Relaxed structures: Li2ZnOSe

In Li2ZnOSe, one Li atom in 16 was replaced by Mg, Mn or Pb. All runs used one cell of 40 atoms, in which the atoms and the lattice relaxed.

Mg substituting for Li in Li2ZnOSe (P4/mmm), 1 in 16, relaxed in PBE:
{"group": "Fmmm", "cell": {"a": 8.301, "b": 15.846, "c": 15.978}, "sites": [["Li", "4b", 0, 0, 0.5], ["Li", "8c", 0, 0.25, 0.25], ["Li", "8h", 0, 0.2445, 0], ["Li", "8i", 0, 0, 0.2502], ["Li", "16m", 0, 0.1255, 0.3761], ["Li", "16m", 0, 0.127, 0.1318], ["Mg", "4a", 0, 0, 0], ["O", "8i", 0, 0, 0.1248], ["O", "8i", 0, 0, 0.375], ["O", "16m", 0, 0.2496, 0.375], ["Se", "16k", 0.25, 0.1245, 0.25], ["Se", "16o", 0.2473, 0.1239, 0], ["Zn", "16j", 0.25, 0.25, 0.1222], ["Zn", "16n", 0.2445, 0, 0.3676]]}

Mn substituting for Li in Li2ZnOSe (P4/mmm), 1 in 16, spin-polarized, relaxed in PBE:
{"group": "Fmmm", "cell": {"a": 8.327, "b": 15.86, "c": 15.938}, "sites": [["Li", "4b", 0, 0, 0.5], ["Li", "8c", 0, 0.25, 0.25], ["Li", "8h", 0, 0.2451, 0], ["Li", "8i", 0, 0, 0.251], ["Li", "16m", 0, 0.1257, 0.3759], ["Li", "16m", 0, 0.1271, 0.1306], ["Mn", "4a", 0, 0, 0], ["O", "8i", 0, 0, 0.1265], ["O", "8i", 0, 0, 0.3755], ["O", "16m", 0, 0.2496, 0.3749], ["Se", "16k", 0.25, 0.1244, 0.25], ["Se", "16o", 0.2469, 0.124, 0], ["Zn", "16j", 0.25, 0.25, 0.1228], ["Zn", "16n", 0.2439, 0, 0.369]]}

Pb substituting for Li in Li2ZnOSe (P4/mmm), 1 in 16, relaxed in PBE:
{"group": "Fmmm", "cell": {"a": 8.212, "b": 16.054, "c": 16.778}, "sites": [["Li", "4b", 0, 0, 0.5], ["Li", "8c", 0, 0.25, 0.25], ["Li", "8h", 0, 0.2393, 0], ["Li", "8i", 0, 0, 0.2578], ["Li", "16m", 0, 0.127, 0.1449], ["Li", "16m", 0, 0.1272, 0.3804], ["O", "8i", 0, 0, 0.1451], ["O", "8i", 0, 0, 0.3764], ["O", "16m", 0, 0.248, 0.128], ["Pb", "4a", 0, 0, 0], ["Se", "16k", 0.25, 0.126, 0.25], ["Se", "16o", 0.2392, 0.1319, 0.5], ["Zn", "16j", 0.25, 0.25, 0.1145], ["Zn", "16n", 0.2448, 0, 0.3536]]}
